Relaxed point defects in Cu2CdGeTe4 (I-42m)

Each is one defect in a periodic cell, named by the atoms that it adds and removes. Nearby atoms may have rearranged, and its site needn't be the most stable one. Unless it was free, the lattice is the bulk crystal's, which may come from another functional.

One interstitial F atom (Cd16Cu32FGe16Te64, charge -1), loosely relaxed in r2SCAN+rVV10:
129
Lattice="0 -12.3019 -11.914 -12.3019 0 -11.914 12.3019 0 -11.914" pbc="T T T"
Cu -3.036 -12.259 -32.748
Te 1.458 -10.846 -31.427
Cd -3.059 -9.24 -29.795
Te -1.445 -10.856 -28.139
Te 4.706 -10.853 -28.15
Te 1.449 -7.597 -28.15
Cu -3.053 -6.216 -26.882
Cu 0.003 -9.223 -26.808
Te -4.527 -10.681 -25.468
Te 1.626 -10.679 -25.475
Te 7.784 -10.679 -25.481
Te -1.622 -7.78 -25.464
Te 4.532 -7.776 -25.468
Te 1.625 -4.523 -25.481
Cd -6.156 -12.297 -23.819
Cd 0.002 -12.3 -23.823
Cd 6.159 -12.297 -23.824
Ge -3.08 -9.233 -23.816
Ge 3.074 -9.227 -23.83
Ge 9.227 -9.235 -23.826
Cd 6.148 -6.153 -23.814
Cd 0.002 -6.142 -23.824
Ge 3.066 -3.078 -23.826
Ge -3.36 -3.364 -23.65
F -4.558 -4.556 -22.665
Te -7.776 -10.661 -22.189
Te -1.615 -10.683 -22.186
Te 4.52 -10.676 -22.188
Te 10.708 -10.658 -22.192
Te -4.501 -7.791 -22.174
Te 1.626 -7.782 -22.188
Te 7.777 -7.78 -22.182
Te 4.522 -4.525 -22.182
Te 1.642 -1.598 -22.191
Te -1.539 -4.539 -22.132
Cu -6.145 -9.22 -20.856
Cu 6.148 -9.228 -20.85
Cu 3.076 -6.156 -20.85
Cu -9.212 -12.29 -20.849
Cu -12.287 -9.213 -20.848
Cu 0.005 -9.231 -20.846
Cu -3.012 -6.174 -20.824
Cu 0.043 -3.04 -20.831
Te 1.456 -10.854 -19.504
Te 7.598 -10.85 -19.509
Te -4.693 -10.838 -19.517
Te -7.593 -7.595 -19.511
Te -1.447 -7.649 -19.464
Te 4.687 -7.618 -19.511
Te 10.858 -7.598 -19.515
Te -4.691 -4.707 -19.529
Te 1.454 -4.708 -19.507
Te 7.607 -4.698 -19.512
Te -1.452 -1.453 -19.507
Te 4.705 -1.449 -19.514
Ge -6.136 -12.294 -17.882
Ge 6.137 -12.298 -17.864
Cd -9.216 -9.215 -17.867
Ge 0.006 -6.168 -17.862
Ge 6.143 -6.157 -17.889
Ge -6.132 -6.133 -17.878
Cd -3.094 -3.094 -17.871
Cd 3.059 -3.059 -17.879
Ge 0 0.001 -17.876
Cd -3.07 -9.261 -17.818
Cd 3.067 -9.235 -17.846
Cd -9.255 -3.065 -17.823
Cd 9.222 -3.078 -17.843
Te 7.583 -7.638 -16.264
Te 4.666 -4.718 -16.262
Te -1.459 -10.896 -16.188
Te 4.693 -10.857 -16.207
Te -4.706 -7.595 -16.223
Te 1.449 -7.608 -16.204
Te -7.595 -4.707 -16.223
Te -1.445 -4.705 -16.229
Te 10.866 -4.711 -16.228
Te -4.704 -1.447 -16.229
Te 1.447 -1.444 -16.224
Te 7.593 -1.433 -16.225
Cu 6.093 -3.054 -14.965
Cu -6.148 -9.227 -14.894
Cu -0.007 -9.241 -14.887
Cu 6.14 -9.224 -14.881
Cu -9.224 -6.153 -14.892
Cu -3.072 -6.152 -14.891
Cu 3.081 -6.165 -14.878
Cu -6.148 -3.075 -14.891
Cu 0.005 -3.079 -14.893
Cu -9.24 -0.012 -14.886
Cu -3.076 0 -14.892
Cu 3.081 0.001 -14.892
Cu 12.236 -3.06 -14.825
Cu 9.248 -0.068 -14.819
Te 7.752 -4.556 -13.776
Te -4.528 -4.533 -13.554
Te 1.626 -4.531 -13.553
Te -1.618 -1.624 -13.56
Te 1.602 -10.703 -13.541
Te -1.621 -7.775 -13.546
Te 4.546 -7.761 -13.52
Te -7.772 -1.627 -13.547
Te 4.527 -1.624 -13.55
Te 10.563 -1.745 -13.427
Cd 12.223 -0.079 -11.963
Ge 3.07 -9.232 -11.934
Cd 0.005 -6.154 -11.904
Cd 6.24 -6.065 -11.923
Ge -3.074 -3.075 -11.922
Ge 3.072 -3.08 -11.902
Te 1.642 -7.774 -10.276
Te -1.625 -4.52 -10.273
Te 4.515 -4.502 -10.262
Te -4.521 -1.626 -10.274
Te 1.621 -1.617 -10.273
Te 7.768 -1.539 -10.223
Cu -3.072 -6.149 -8.938
Cu 3.086 -6.144 -8.942
Cu -6.148 -3.075 -8.937
Cu 0.003 -3.072 -8.932
Cu 6.15 -3.03 -8.914
Cu -3.071 0 -8.934
Cu 3.079 -0.002 -8.932
Te 1.469 -4.694 -7.604
Te -1.454 -1.457 -7.585
Te 4.67 -1.457 -7.559
Ge 0.01 -6.136 -5.969
Ge 0 -0.004 -5.941
Te 1.41 -1.463 -4.275

One interstitial P atom (Cd6Cu12Ge6PTe24, charge -3), loosely relaxed in r2SCAN+rVV10:
49
Lattice="3.0755 -9.2264 -5.957 3.0755 9.2264 -5.957 9.2264 -3.0755 5.957" pbc="T T T"
Cd 6.126 -0.004 -11.792
Cu 6.305 -3.033 -8.755
Cu 6.154 3.068 -8.785
Te 10.948 -1.386 -7.639
Te 4.847 -1.421 -7.458
Te 7.601 1.406 -7.499
Te 4.762 4.798 -7.53
Cd 9.576 -3.355 -6.234
Ge 12.339 0.017 -5.87
Ge 6.219 -6.092 -5.841
Cd 3.213 -2.99 -5.833
Cd 9.15 3.013 -5.843
Ge 6.195 0.043 -5.552
Te 7.725 -2.113 -4.676
Te 4.009 1.66 -4.73
Te 7.49 4.745 -4.338
Te 4.77 7.63 -4.282
Te 7.702 -7.562 -4.231
Te 10.856 -4.661 -4.158
Te 13.764 -1.433 -4.192
Te 10.78 1.336 -4.219
Te 4.715 -4.7 -4.145
Cu 5.688 3.122 -3.582
Cu 9.144 -0.474 -3.411
Cu 3.048 0.079 -2.958
Cu 6.169 -9.168 -2.939
Te 7.14 1.135 -2.925
Cu 12.201 3.005 -2.851
Cu 9.187 5.992 -2.884
Cu 9.229 -6.1 -2.782
Cu 6.235 -3.086 -2.843
Cu 12.425 -3.144 -2.846
Te 10.613 -1.73 -1.763
Te 4.894 -1.225 -1.697
Te 4.62 4.371 -1.697
Te 10.754 -7.715 -1.486
Te 1.646 1.625 -1.452
Te 7.761 -4.544 -1.39
Te 10.631 4.467 -1.446
P 8.657 1.103 -0.913
Cd 11.78 0.388 -0.277
Ge 3.259 -2.802 -0.12
Ge 9.33 -3.069 0.14
Ge 9.149 3.031 0.235
Cd 6.565 0.196 0.26
Te 10.678 -4.618 1.807
Te 7.852 -1.752 1.89
Te 10.694 1.761 1.9
Cu 9.278 0.001 3.158

One interstitial P atom (Cd6Cu12Ge6PTe24, charge -1), loosely relaxed in r2SCAN+rVV10:
49
Lattice="3.0755 -9.2264 -5.957 3.0755 9.2264 -5.957 9.2264 -3.0755 5.957" pbc="T T T"
Cu 6.202 -3.144 -8.94
Cu 9.085 -0.009 -8.901
Te 10.797 -1.515 -7.695
Te 4.834 -1.426 -7.655
Te 4.345 4.985 -7.742
Te 6.674 2.734 -7.387
P 8.19 0.808 -7.051
Ge 6.11 -6.134 -6.007
Cd 9.293 -3.159 -5.954
Ge 12.222 -0.028 -6.023
Cd 3.318 2.937 -6.001
Ge 6.067 6.081 -5.979
Ge 6.463 -0.232 -5.894
Cd 9.207 2.93 -5.79
Te 4.725 -4.5 -4.516
Te 13.754 -1.385 -4.401
Te 7.476 -7.591 -4.286
Te 10.935 -4.768 -4.295
Te 4.885 1.283 -4.309
Te 4.671 7.603 -4.342
Te 10.94 1.404 -4.18
Te 7.588 4.722 -4.241
Te 7.717 -1.707 -4.128
Cu 2.687 -5.557 -3.537
Cu 9.206 -6.178 -3.034
Cu 12.411 -3.085 -3.024
Cu 3.155 -0.057 -3.006
Cu 6.232 2.986 -2.961
Cu 9.269 -0.082 -2.919
Cu 6.154 -3.222 -2.814
Te 10.657 -7.823 -1.708
Te 1.664 1.577 -1.705
Te 4.594 4.449 -1.667
Te 4.523 -1.699 -1.603
Te 10.776 -1.692 -1.644
Te 7.801 1.531 -1.603
Te 10.555 4.646 -1.59
Te 7.756 -4.698 -1.54
Cd 12.254 -6.046 -0.204
Ge 9.204 -3.069 -0.066
Cd 0.029 0.026 -0.013
Cd 6.054 0.006 0.046
Ge 9.281 2.986 0.016
Te 10.698 -4.459 1.551
Te 7.803 -1.596 1.604
Te 10.798 1.529 1.59
Cu 9.004 -5.794 2.827
Cu 6.154 -3.004 2.894
Cu 9.285 -0.007 2.959

One interstitial P atom (Cd6Cu12Ge6PTe24, charge +1), loosely relaxed in r2SCAN+rVV10:
49
Lattice="3.0755 -9.2264 -5.957 3.0755 9.2264 -5.957 9.2264 -3.0755 5.957" pbc="T T T"
Cu 6.103 -3.1 -9
Cu 9.263 -0.034 -8.887
Te 7.53 -4.763 -7.681
Te 4.713 -1.477 -7.63
Te 7.648 1.467 -7.596
Te 4.753 4.757 -7.542
Te 10.754 -1.517 -7.248
Ge 6.065 -6.151 -5.973
Cd 3.093 -3.083 -5.966
Ge 6.149 -0.006 -5.992
Cd 8.912 -3.345 -5.77
Te 7.649 -7.59 -4.378
Te 4.695 1.439 -4.367
Te 4.696 -4.661 -4.312
Te 10.884 -4.696 -4.32
Te 7.598 -1.392 -4.29
Te 13.776 -1.4 -4.263
Te 10.906 1.515 -4.284
Te 7.6 4.653 -4.322
Te 4.61 7.642 -4.32
Cu 9.274 -6.182 -2.995
Cu 6.195 -3.09 -2.986
Cu 12.346 -3.08 -2.985
Cu 3.11 -0.02 -2.99
Cu 9.306 0.008 -3.007
Cu 6.126 3.05 -3.022
Cu 3.102 -6.107 -2.935
Cu 9.164 6.193 -2.928
Te 7.839 1.671 -1.75
Te 10.733 -7.786 -1.676
Te 7.827 -4.549 -1.681
Te 4.575 -1.627 -1.668
Te 10.711 -1.636 -1.673
Te 1.612 1.597 -1.699
Te 10.692 4.593 -1.646
Cd 6.244 0.062 -0.17
Cd 12.321 0.018 -0.052
Cd 12.283 -12.219 -0.005
Cd 6.209 -6.125 -0.019
Ge 9.31 -3.135 -0.025
Ge 9.226 3.103 -0.04
Ge 9.332 -9.107 0.073
Ge 3.122 -2.982 0.066
Te 10.738 -4.557 1.636
Te 7.802 -1.641 1.558
Te 10.642 1.609 1.574
P 5.002 -1.142 2.197
Cu 9.226 -0.031 2.927
Cu 9.275 -6.106 3.042

One interstitial P atom (Cd6Cu12Ge6PTe24, charge -2, atomic moments summing to 0.7 μB), loosely relaxed in r2SCAN+rVV10:
49
Lattice="3.0755 -9.2264 -5.957 3.0755 9.2264 -5.957 9.2264 -3.0755 5.957" pbc="T T T"
Cu 6.468 -2.934 -8.777
Te 4.783 4.738 -7.712
Te 4.799 -1.462 -7.574
Te 10.907 -1.43 -7.499
Te 7.648 1.453 -7.529
Te 7.746 -4.63 -7.41
Ge 6.149 -6.211 -6.027
Ge 6.212 -0.038 -5.882
Cd 9.358 -2.979 -5.736
Cd 9.226 2.982 -5.73
Te 4.49 1.371 -4.484
Te 4.741 -4.721 -4.393
Te 13.785 -1.405 -4.364
Te 7.483 4.803 -4.407
Te 4.772 7.778 -4.36
Te 7.6 -7.562 -4.31
Te 10.956 -4.743 -4.252
Te 7.676 -1.373 -4.124
Te 10.616 1.211 -4.032
Cu 5.621 3.345 -3.442
Cu 2.967 -0.156 -3.058
Cu 3.162 -6.187 -3.016
Cu 9.291 -6.181 -2.966
Cu 6.245 -3.162 -3.002
Cu 12.463 -3.092 -3.012
Cu 12.157 2.961 -2.985
Cu 6.245 -9.199 -2.892
Cu 9.108 6.009 -2.824
Te 7.539 2.137 -2.166
Te 10.808 -7.967 -1.951
Cu 9.118 0.17 -1.927
Te 1.578 1.607 -1.811
Te 4.624 -1.581 -1.735
Te 7.744 -4.702 -1.577
Te 10.696 -1.801 -1.646
Te 10.621 4.402 -1.536
Cd 6.027 0.396 -0.324
Cd 12.333 -6.351 -0.244
Cd 12.317 0.058 -0.194
Ge 3.066 -2.919 -0.102
Ge 9.249 -9 0.037
Ge 9.299 -3.307 0.032
Ge 9.128 2.765 0.088
P 8.458 0.461 0.304
Te 10.722 -4.857 1.549
Te 11.174 1.763 1.697
Te 7.93 -2.027 1.822
Cu 9.423 0.005 2.379
Cd 9.166 -3.063 5.857

One interstitial P atom (Cd6Cu12Ge6PTe24, atomic moments summing to 0.6 μB), loosely relaxed in r2SCAN+rVV10:
49
Lattice="3.0755 -9.2264 -5.957 3.0755 9.2264 -5.957 9.2264 -3.0755 5.957" pbc="T T T"
Cu 6.203 -3.143 -8.948
Cu 9.152 -0.009 -8.87
Te 4.383 4.972 -7.655
Te 4.804 -1.466 -7.648
Te 10.817 -1.523 -7.63
Te 6.816 2.86 -7.316
P 8.12 0.822 -7.087
Ge 6.113 -6.158 -6.02
Ge 12.255 -0.025 -6.01
Cd 3.209 2.972 -5.958
Ge 6.102 6.153 -5.965
Cd 9.262 -3.185 -5.937
Ge 6.396 -0.235 -5.91
Cd 9.312 2.993 -5.805
Te 4.715 -4.549 -4.507
Te 13.751 -1.432 -4.383
Te 4.87 1.328 -4.36
Te 7.496 -7.596 -4.295
Te 10.933 -4.767 -4.305
Te 7.588 4.732 -4.253
Te 4.678 7.617 -4.313
Te 7.685 -1.678 -4.157
Te 10.907 1.369 -4.208
Cu 2.663 -5.579 -3.497
Cu 3.164 -0.033 -3.052
Cu 9.223 -6.189 -3.045
Cu 12.391 -3.107 -2.998
Cu 6.225 2.998 -2.978
Cu 6.142 -3.219 -2.853
Cu 9.252 -0.099 -2.92
Te 10.658 -7.829 -1.706
Te 1.669 1.563 -1.719
Te 4.582 4.445 -1.676
Te 7.787 -4.658 -1.593
Te 4.528 -1.677 -1.645
Te 10.763 -1.69 -1.643
Te 7.8 1.54 -1.629
Te 10.586 4.604 -1.622
Cd 12.233 -6.068 -0.171
Ge 9.207 -3.066 -0.058
Cd 0.033 0.011 -0.034
Cd 6.067 0.011 0.017
Ge 9.268 2.993 0
Te 10.683 -4.47 1.564
Te 7.79 -1.595 1.596
Te 10.757 1.551 1.617
Cu 9.037 -5.898 2.826
Cu 6.156 -3.011 2.918
Cu 9.273 -0.026 2.971

One interstitial B atom (BCd6Cu12Ge6Te24, charge +3), relaxed in r2SCAN+rVV10:
49
Lattice="3.0755 -9.2264 -5.957 3.0755 9.2264 -5.957 9.2264 -3.0755 5.957" pbc="T T T"
Cu 6.03 -3.087 -8.921
Te 7.836 1.28 -7.685
Te 7.514 -4.712 -7.624
Te 4.673 -1.393 -7.588
Te 4.782 4.553 -7.64
Te 10.963 -1.704 -7.285
Ge 6.025 -6.145 -6.002
Ge 6.191 0.081 -6.025
Cd 3.135 -9.107 -5.803
Cd 8.927 -3.271 -5.737
Te 7.575 -7.545 -4.378
Te 4.637 -4.664 -4.359
Te 4.827 1.639 -4.38
Te 10.895 -4.636 -4.29
Te 7.561 -1.345 -4.288
Te 10.847 1.494 -4.296
Te 7.676 5.024 -4.344
Te 4.671 7.562 -4.269
Te 13.748 -1.389 -4.213
Cu 6.835 -9.844 -3.381
Cu 3.114 0.201 -3.151
Cu 9.188 -6.059 -3.062
Cu 6.075 -3.009 -3.055
Cu 9.236 0.05 -2.953
Cu 6.236 3.316 -3.018
Cu 3.262 -6.273 -2.933
Cu 12.281 -2.999 -2.905
Cu 9.629 6.044 -2.545
Te 4.414 -1.555 -1.789
Te 10.624 -7.657 -1.671
Te 7.675 -4.487 -1.74
Te 1.541 1.606 -1.702
Te 7.814 1.774 -1.739
Te 10.585 -1.604 -1.58
Te 11 4.344 -1.434
Cd 5.975 0.238 -0.312
Cd 6.185 -6.148 -0.057
Ge 2.943 -2.972 -0.14
Cd 12.254 -6.06 0.014
Ge 9.078 -3.102 -0.037
Cd 12.245 0.047 -0.003
Ge 9.229 3.083 0.042
Ge 9.341 -9.093 0.076
Te 10.627 -4.393 1.635
Te 7.454 -1.495 1.577
Te 10.573 1.564 1.68
B 5.264 -2.083 2.319
Cu 9.417 -6.233 2.899
Cu 9.056 -0.025 3.028

One interstitial B atom (BCd6Cu12Ge6Te24, charge +1), loosely relaxed in r2SCAN+rVV10:
49
Lattice="3.0755 -9.2264 -5.957 3.0755 9.2264 -5.957 9.2264 -3.0755 5.957" pbc="T T T"
Cu 6.18 -3.069 -8.928
Cu 9.156 -0.007 -8.907
Te 7.6 -4.716 -7.613
Te 4.749 -1.426 -7.61
Te 10.825 -1.45 -7.647
Te 7.592 1.472 -7.565
Te 4.726 4.725 -7.571
Cd 3.09 -9.183 -5.978
Ge 6.031 -6.06 -5.994
Cd 9.17 -3.044 -5.987
Cd 3.12 3.043 -5.97
Cd 3.203 -2.909 -5.851
Ge 12.202 -0.089 -5.873
Ge 6.158 0.027 -5.92
Te 7.405 -7.556 -4.364
Te 10.919 -4.627 -4.387
Te 4.683 -4.638 -4.27
Te 7.6 -1.449 -4.294
Te 13.778 -1.442 -4.285
Te 4.701 1.455 -4.282
Te 10.85 1.481 -4.294
Te 7.618 4.704 -4.331
Te 4.687 7.612 -4.348
B 10.702 -7.945 -3.87
Cu 9.477 -6.412 -3.277
Cu 3.086 -6.123 -2.952
Cu 9.241 -0.005 -2.989
Cu 6.177 3.077 -2.981
Cu 9.218 6.147 -2.974
Cu 6.206 -3.1 -2.895
Cu 12.335 -3.06 -2.943
Cu 3.09 0.011 -2.907
Te 7.918 -4.645 -1.759
Te 7.814 1.637 -1.683
Te 1.55 1.704 -1.72
Te 10.723 4.553 -1.674
Te 4.617 -1.567 -1.571
Te 10.693 -1.623 -1.645
Te 10.701 -7.753 -1.391
Ge 9.272 -3.155 -0.058
Ge 9.259 3.117 -0.073
Cd 6.197 -6.101 -0.046
Ge 3.118 -3.032 0.003
Cd 6.234 0.172 0.123
Te 7.79 -1.714 1.583
Te 10.718 1.681 1.588
Te 10.701 -4.502 1.68
Cu 9.115 0.143 2.86
Cu 9.268 -6.155 2.986

One interstitial B atom (BCd6Cu12Ge6Te24, charge -1), loosely relaxed in r2SCAN+rVV10:
49
Lattice="3.0755 -9.2264 -5.957 3.0755 9.2264 -5.957 9.2264 -3.0755 5.957" pbc="T T T"
Cu 6.162 2.975 -8.963
Cu 9.244 0.023 -8.869
Cu 6.449 -2.959 -8.605
Te 4.756 4.717 -7.711
Te 4.705 -1.418 -7.604
Te 11.036 -1.241 -7.583
Te 7.616 1.458 -7.527
Te 7.806 -4.718 -7.396
Cd 9.215 -2.636 -6.065
Ge 6.125 -6.165 -5.997
Cd 15.178 -3.084 -5.851
Ge 6.09 0.041 -5.937
Ge 6.089 6.14 -5.924
Cd 9.176 3.047 -5.778
Te 4.64 -4.748 -4.362
Te 10.627 -4.364 -4.432
Te 4.531 1.438 -4.39
Te 7.544 -7.581 -4.305
Te 7.449 -1.442 -4.279
Te 13.626 -1.381 -4.297
Te 4.703 7.676 -4.297
Te 10.698 1.37 -4.176
Te 7.559 4.759 -4.233
Te 2.221 4.494 -4.148
Cu 9.161 -5.997 -3.155
Cu 6.029 3.057 -3.113
Cu 6.092 -3.176 -2.955
Cu 12.27 -3.085 -2.971
Cu 2.989 -0.123 -3.02
Cu 9.024 -0.016 -2.864
Cu 12.144 3.019 -2.884
Cu 9.246 6.082 -2.78
Te 11.148 -7.431 -2.35
Te 10.523 -1.707 -1.686
Te 7.69 -4.643 -1.596
Te 4.49 -1.676 -1.626
Te 1.56 1.482 -1.608
Te 7.506 1.591 -1.635
Te 10.527 4.337 -1.4
Cd 12.343 -0.111 -0.362
Cd 12.311 -6.172 -0.069
Ge 9.405 -8.789 -0.01
Ge 9.156 -3.171 0.011
Cd 6.064 -0.087 0.09
Ge 8.768 3.014 0.16
Te 10.574 -4.684 1.623
Te 7.768 -1.714 1.681
B 9.369 1.889 1.783
Cu 9.544 -0.109 2.652

One interstitial B atom (BCd6Cu12Ge6Te24, atomic moments summing to 0.6 μB), loosely relaxed in r2SCAN+rVV10:
49
Lattice="3.0755 -9.2264 -5.957 3.0755 9.2264 -5.957 9.2264 -3.0755 5.957" pbc="T T T"
Cu 6.174 -3.077 -8.988
Cu 9.168 -0.024 -8.917
Cu 6.17 3.086 -8.902
Te 10.813 -1.491 -7.671
Te 7.591 -4.704 -7.638
Te 4.739 -1.459 -7.64
Te 7.601 1.449 -7.572
Te 4.737 4.731 -7.595
Ge 6.04 -6.051 -5.987
Cd 9.166 -3.04 -6.014
Cd 3.121 3.043 -6.03
Ge 12.197 -0.087 -5.878
Ge 6.143 0.005 -5.937
Cd 3.241 -2.905 -5.827
Te 10.897 -4.623 -4.416
Te 7.618 4.695 -4.363
Te 4.689 7.625 -4.381
Te 7.407 -7.527 -4.329
Te 7.59 -1.473 -4.301
Te 13.798 -1.463 -4.28
Te 4.672 1.454 -4.317
Te 10.823 1.489 -4.262
Te 4.689 -4.633 -4.243
B 10.647 -7.914 -3.764
Cu 9.444 -6.333 -3.198
Cu 12.338 -3.086 -2.979
Cu 9.208 -0.013 -2.989
Cu 6.147 3.086 -3.032
Cu 9.222 6.129 -2.999
Cu 6.194 -3.083 -2.85
Cu 3.106 0.017 -2.877
Te 7.917 -4.641 -1.727
Te 10.692 -1.643 -1.675
Te 7.766 1.637 -1.697
Te 1.549 1.719 -1.715
Te 10.704 4.55 -1.667
Te 4.659 -1.512 -1.51
Te 10.736 -7.731 -1.411
Ge 9.238 3.092 -0.079
Cd 6.203 -6.134 -0.045
Ge 9.304 -3.164 -0.032
Ge 3.128 -3.021 -0.017
Cd 6.309 0.243 0.251
Te 10.735 1.646 1.538
Te 7.82 -1.734 1.598
Te 10.737 -4.524 1.702
Cu 9.125 0.142 2.848
Cu 9.255 -6.143 3
Cd 9.226 -3.024 5.916

One interstitial B atom (BCd6Cu12Ge6Te24, charge +2, atomic moments summing to 0.7 μB), relaxed in r2SCAN+rVV10:
49
Lattice="3.0755 -9.2264 -5.957 3.0755 9.2264 -5.957 9.2264 -3.0755 5.957" pbc="T T T"
Cu 6.083 -3.025 -8.904
Te 7.717 1.306 -7.658
Te 4.714 4.567 -7.651
Te 7.545 -4.653 -7.599
Te 4.672 -1.384 -7.563
Te 10.894 -1.534 -7.486
Ge 6.036 -6.077 -5.995
Ge 6.139 0.111 -5.969
Cd 3.119 -9.142 -5.833
Cd 9.073 -3.121 -5.841
Te 7.692 4.886 -4.367
Te 7.51 -7.419 -4.286
Te 4.635 -4.629 -4.333
Te 10.882 -4.599 -4.287
Te 7.56 -1.355 -4.3
Te 10.817 1.466 -4.314
Te 4.758 1.601 -4.303
Te 4.722 7.609 -4.276
Te 13.757 -1.401 -4.243
Cu 3.081 0.132 -3.057
Cu 9.249 -6.043 -3.005
Cu 6.104 -3.01 -3.024
Cu 6.207 3.249 -2.953
Cu 3.21 -6.224 -2.932
Cu 12.293 -2.983 -2.896
Cu 9.184 0.068 -2.932
Cu 9.519 6.048 -2.61
Te 7.706 -4.49 -1.702
Te 4.429 -1.592 -1.728
Te 1.563 1.629 -1.657
Te 10.628 -7.691 -1.64
Te 10.6 -1.583 -1.583
Te 7.729 1.696 -1.623
Te 10.901 4.365 -1.46
Cd 6.153 -6.191 -0.092
Ge 2.935 -3.04 -0.106
Cd 5.918 0.126 -0.064
Cd 12.258 -6.071 0.011
Ge 9.159 -3.127 -0.027
Cd 12.245 0.043 0.04
Ge 9.289 -9.158 0.057
Ge 9.183 3.082 0.065
Te 7.664 -1.571 1.593
Te 10.645 -4.45 1.662
Te 10.613 1.634 1.7
Cu 4 -0.673 2.045
B 5.336 -2.141 2.053
Cu 9.326 -6.23 2.914
Cu 9.137 0.03 3.049
